Relaxed surfaces of PdPt7S8 (P-4)

Miller indices refer to the conventional cell with roughly a = 6.4 Å, c = 6.6 Å. A slab's termination, or an adsorbate's site, needn't be the most stable one. Unless it was free, the lattice is the bulk crystal's, which may come from another functional.

A (120) slab (8 Pd, 56 Pt and 64 S atoms), relaxed in r2SCAN:
128
Lattice="13.2235 0 0 0 14.4513 0 0 0 25.841" pbc="T T F"
S 6.847 5.538 7.945
S 6.725 9.004 7.936
S 0.103 9.09 7.904
S 9.891 9.074 7.908
Pt 4.997 10.797 7.865
S 3.275 8.976 7.96
Pt 8.449 7.227 8.132
S 6.493 2.184 8.211
S 13.114 2.194 8.24
S 9.917 2.136 8.301
S 3.274 2.265 8.288
Pt 11.313 6.402 8.27
Pt 1.559 7.328 8.341
Pt 8.196 3.67 8.476
Pt 1.543 3.73 8.635
Pt 1.661 10.649 8.644
Pt 8.32 10.614 8.669
S 10.048 12.136 8.799
S 13.131 12.138 8.76
Pd 0.157 14.426 8.847
Pd 6.644 14.445 8.811
Pt 3.294 0.066 8.869
S 3.46 12.134 8.939
Pt 9.785 14.395 8.931
S 2.929 5.6 8.986
S 0.087 5.677 8.972
S 6.531 12.073 8.954
S 9.518 5.485 9.105
Pt 5.19 5.74 9.437
Pt 5.031 8.481 9.535
Pt 11.615 8.786 9.489
Pt 11.532 2.858 9.789
Pt 4.95 2.979 9.752
Pt 11.609 11.571 10.44
Pt 4.993 11.64 10.711
S 6.746 0.235 11.14
S 9.74 0.24 11.147
S 0.143 0.256 11.122
S 3.15 0.273 11.128
S 10.063 8.153 11.217
S 13.11 8.192 11.2
Pd 0.035 5.848 11.341
S 3.472 8.13 11.266
S 6.537 8.117 11.299
Pt 1.635 2.034 11.414
Pt 3.231 5.818 11.388
Pt 9.797 5.798 11.384
Pt 8.24 2.005 11.454
S 3.454 3.493 11.517
S 6.449 3.485 11.522
S 10.05 3.464 11.517
S 13.021 3.482 11.491
Pt 1.697 9.612 11.488
Pd 6.67 5.821 11.558
Pt 8.289 9.608 11.556
Pt 1.665 13.03 11.564
Pt 8.264 13.009 11.627
S 0.184 11.325 11.938
S 9.82 11.337 12.048
S 3.169 11.349 12.113
S 6.787 11.318 12.146
Pt 4.946 14.391 12.576
Pt 11.568 14.397 12.582
Pt 4.99 8.665 12.947
Pt 11.601 8.676 12.894
Pt 4.956 2.944 13.259
Pt 11.558 2.95 13.265
S 0.175 6.024 13.695
S 9.781 5.993 13.728
S 3.208 6.004 13.793
S 6.796 6.016 13.903
Pt 1.653 4.333 14.214
Pt 8.277 4.312 14.277
Pt 1.677 7.734 14.285
Pd 0.059 11.521 14.283
S 10.066 13.848 14.324
S 3.438 13.878 14.324
S 13.061 13.857 14.319
Pt 1.628 0.885 14.387
Pt 8.247 0.856 14.427
Pt 8.309 7.73 14.353
S 6.409 13.86 14.35
S 13.149 9.225 14.542
Pt 3.185 11.543 14.457
Pd 6.647 11.494 14.501
Pt 9.843 11.523 14.453
S 6.498 9.15 14.641
S 3.451 9.188 14.624
S 10.084 9.212 14.575
S 6.754 2.634 14.719
S 9.762 2.618 14.713
S 0.134 2.655 14.701
S 3.129 2.65 14.694
Pt 11.605 5.701 15.13
Pt 4.998 5.771 15.401
Pt 4.921 0.033 16.052
Pt 11.562 14.363 16.09
Pt 11.642 8.86 16.306
Pt 5.003 8.555 16.352
Pt 11.801 11.602 16.404
S 2.906 11.857 16.736
Pt 3.173 2.946 16.91
S 10.071 5.207 16.902
S 13.143 5.269 16.887
S 6.698 11.665 16.869
S 9.541 11.742 16.855
Pt 9.906 2.825 16.972
Pd 0.032 2.897 17.03
Pd 6.769 2.916 16.994
S 3.436 5.206 17.042
S 6.519 5.203 17.081
Pt 1.709 6.727 17.172
Pt 8.272 6.693 17.197
Pt 8.154 13.612 17.206
Pt 1.584 13.671 17.365
S 3.305 0.754 17.54
Pt 8.171 10.014 17.5
S 9.886 0.626 17.553
S 6.502 0.696 17.601
S 13.105 0.706 17.63
Pt 4.701 10.94 17.571
Pt 1.837 10.114 17.709
S 0.114 8.337 17.905
S 3.279 8.268 17.933
S 6.714 8.252 17.937
S 9.887 8.365 17.881
S 0.236 11.803 17.896
Pt 11.609 6.544 17.976

A (120) slab (4 Pd, 28 Pt and 32 S atoms), relaxed in r2SCAN with the first 28 atoms held:
64
Lattice="6.6117 0 0 0 14.4513 0 0 0 25.3117" pbc="T T F"
S 3.456 13.897 10.718
S 6.459 13.913 10.715
Pt 1.652 4.335 10.946
Pt 1.651 7.755 10.897
Pd 0 11.561 10.946
Pt 3.306 11.561 10.946
Pt 1.651 0.916 10.995
S 3.456 9.225 11.174
S 6.459 9.209 11.177
S 0.153 2.659 11.484
S 3.156 2.662 11.501
Pt 4.96 5.732 11.862
Pt 4.96 0 12.391
Pt 4.96 8.72 12.921
S 0.153 11.792 13.298
S 3.156 11.789 13.282
S 3.456 5.226 13.608
S 6.459 5.242 13.605
Pd 0 2.89 13.836
Pt 3.306 2.89 13.836
Pt 1.652 10.116 13.836
Pt 1.651 13.535 13.787
Pt 1.651 6.696 13.885
S 6.459 0.538 14.067
S 3.456 0.555 14.065
S 0.153 8.44 14.375
S 3.156 8.443 14.391
Pt 4.96 11.512 14.752
S 0.13 0.277 7.449
S 3.199 0.286 7.44
Pt 4.959 12.047 7.74
S 3.403 7.981 7.812
S 6.536 8.004 7.813
Pt 1.671 13.012 7.917
Pt 1.66 1.951 8.096
S 3.439 3.443 8.234
S 6.504 3.424 8.241
Pd 0.138 5.733 8.245
Pt 1.662 9.438 8.212
Pt 3.236 5.734 8.295
S 0.241 11.312 8.621
S 3.086 11.304 8.649
Pt 4.965 0.018 8.986
Pt 4.972 8.629 9.424
Pt 4.972 2.877 9.934
S 0.165 6.016 10.483
S 3.13 6.012 10.491
Pt 4.97 5.787 15.365
Pt 4.961 0.066 15.789
S 0.274 3.132 16.182
S 3.06 3.137 16.153
S 3.431 11.023 16.523
S 6.489 11.039 16.528
Pt 1.661 5.001 16.583
Pt 3.299 8.673 16.614
Pd 0.05 8.667 16.651
Pt 1.654 12.516 16.724
Pt 1.67 1.49 16.98
S 3.41 6.438 16.983
S 6.525 6.412 16.976
Pt 4.965 2.532 17.06
S 0.073 14.112 17.391
S 3.244 14.107 17.397
Pt 4.96 12.328 17.636

A (101) slab (3 Pd, 21 Pt and 24 S atoms), relaxed in r2SCAN with the first 18 atoms held:
48
Lattice="6.4628 0 0 0 9.2457 0 0 0 27.8665" pbc="T T F"
Pt 1.658 6.153 11.483
Pt 4.804 5.881 11.762
S 4.476 3.555 11.989
S 5.204 8.168 12.003
Pt 3.426 0.232 12.806
Pt 0 2.575 12.777
S 1.987 1.809 13.774
S 1.259 6.446 13.764
Pt 3.231 3.757 13.933
Pt 0 8.379 13.931
S 5.214 1.079 14.093
S 4.462 5.709 14.081
Pd 0 4.939 15.087
Pt 3.037 7.279 15.056
S 2 3.95 15.88
S 1.249 8.584 15.873
Pt 1.658 1.635 16.105
Pt 4.804 1.363 16.383
Pt 4.826 1.096 7.427
S 5.095 3.345 7.377
S 4.557 8.021 7.375
Pt 3.453 4.65 8.416
Pt 6.39 7.088 8.408
S 1.285 1.688 9.092
Pt 0.058 3.642 9.235
S 2.007 6.308 9.18
Pt 3.188 8.282 9.295
S 5.251 5.521 9.47
S 4.419 0.945 9.578
Pt 3.013 2.555 10.424
Pd 0.008 0.262 10.505
S 1.237 3.856 11.23
S 1.993 8.473 11.258
S 4.485 8.277 16.608
S 5.217 3.648 16.652
Pt 3.447 4.952 17.44
Pt 6.461 7.257 17.36
S 2.029 6.567 18.282
S 1.214 1.97 18.397
Pt 6.399 3.854 18.634
Pt 3.27 8.475 18.565
S 4.435 1.208 18.678
S 5.195 5.839 18.758
Pt 3.003 2.86 19.441
Pd 0.05 0.341 19.456
Pt 1.634 6.407 20.443
S 1.364 4.156 20.49
S 1.924 8.71 20.484

A (121) slab (4 Pd, 28 Pt and 32 S atoms), relaxed in r2SCAN with the first 28 atoms held:
64
Lattice="9.2457 0 0 0.2106 11.2786 0 0 0 24.429" pbc="T T F"
Pd 4.728 3.788 10.22
S 6.017 1.806 10.371
Pt 7.116 9.341 10.398
Pt 8.304 1.775 10.837
S 1.2 8.072 10.775
Pt 1.288 4.735 10.883
Pt 3.514 7.692 10.926
Pt 1.392 10.373 10.882
S 1.384 1.401 10.976
Pt 4.707 0.13 11.368
S 5.811 7.647 11.395
Pt 7.092 5.681 11.544
S 8.588 3.887 11.814
S 3.34 9.79 11.992
S 3.958 3.467 12.437
S 7.949 9.381 12.595
Pd 0.211 7.575 12.868
Pt 2.388 1.85 13.046
S 1.499 5.594 13.019
S 5.717 0.581 13.423
Pt 5.909 2.882 13.53
Pt 3.786 5.563 13.485
Pt 6.016 8.523 13.531
Pt 8.032 0.201 13.575
S 6.112 5.189 13.624
S 1.082 0.156 14.044
Pt 0.189 3.917 14.016
Pt 2.575 9.469 14.193
S 3.927 7.17 7.193
S 7.775 1.756 7.381
S 1.464 9.269 7.733
Pd 0.022 0.01 7.8
Pt 2.44 5.661 7.976
S 5.735 4.302 8.112
Pt 5.971 6.633 8.161
Pt 3.779 9.236 8.23
Pt 5.803 1.013 8.282
S 6.14 8.975 8.292
Pt 8.023 3.857 8.381
S 1.093 3.82 8.697
Pt 0.283 7.606 8.792
Pt 2.368 1.897 9.028
S 3.851 0.115 9.152
S 7.879 6.006 9.313
S 8.665 10.944 9.869
S 3.244 5.58 10.048
S 4.051 7.693 14.36
S 7.876 2.312 14.536
S 8.674 7.255 15.128
S 3.228 1.875 15.252
Pd 4.707 0.077 15.42
Pt 7.042 5.654 15.614
S 6.22 9.422 15.712
Pt 8.521 9.407 16.034
Pt 1.298 0.973 16.132
S 1.17 4.289 16.118
Pt 3.527 4.014 16.171
Pt 1.341 6.627 16.254
S 1.584 8.977 16.289
Pt 4.877 7.589 16.429
Pt 7.13 2.015 16.597
S 5.861 3.973 16.682
S 8.554 0.246 17.038
S 3.387 6.082 17.21

A (111) slab (3 Pd, 21 Pt and 24 S atoms), relaxed in r2SCAN with the first 21 atoms held:
48
Lattice="9.1398 0 0 4.5699 8.0374 0 0 0 25.4751" pbc="T T F"
Pd 9.14 0.242 10.816
S 5.092 4.383 10.904
S 8.618 4.386 10.899
Pt 10.114 6.211 10.906
Pt 5.82 2.155 10.954
S 6.835 0.07 11.335
Pt 6.855 5.622 11.757
S 2.288 3.135 12.181
Pt 3.32 1.047 12.557
Pt 3.595 5.034 12.609
S 5.094 6.844 12.625
S 8.615 6.866 12.593
Pt 9.14 2.962 12.696
S 6.852 2.542 13.04
Pt 6.855 0.302 13.635
S 11.444 6.105 14.231
Pd 9.14 5.681 14.576
S 4.048 1.788 14.659
S 9.662 1.784 14.664
Pt 5.544 3.612 14.665
Pt 5.82 7.594 14.713
S 4.1 7.008 7.147
S 9.657 6.958 7.165
Pt 0.885 0.85 7.387
S 2.18 2.707 7.544
Pt 10.301 4.802 7.495
Pt 6.817 0.279 7.926
S 6.875 5.705 8.363
S 5.06 1.45 8.846
Pt 8.182 7.621 8.83
S 8.515 1.488 8.869
Pt 7.937 3.736 8.863
Pt 4.61 5.635 8.965
S 11.503 5.163 9.358
Pt 2.328 2.928 9.874
S 2.307 0.685 10.452
S 6.83 5.512 15.055
Pt 2.283 3.002 15.59
S 6.901 0.551 15.996
Pt 12.547 6.514 16.161
Pt 4.586 0.284 16.251
Pt 8.155 2.507 16.323
S 4.022 4.346 16.271
S 9.672 4.279 16.425
S 6.934 7.979 16.79
Pt 6.915 5.724 17.287
Pd 4.774 2.744 17.667
S 6.874 3.525 17.95
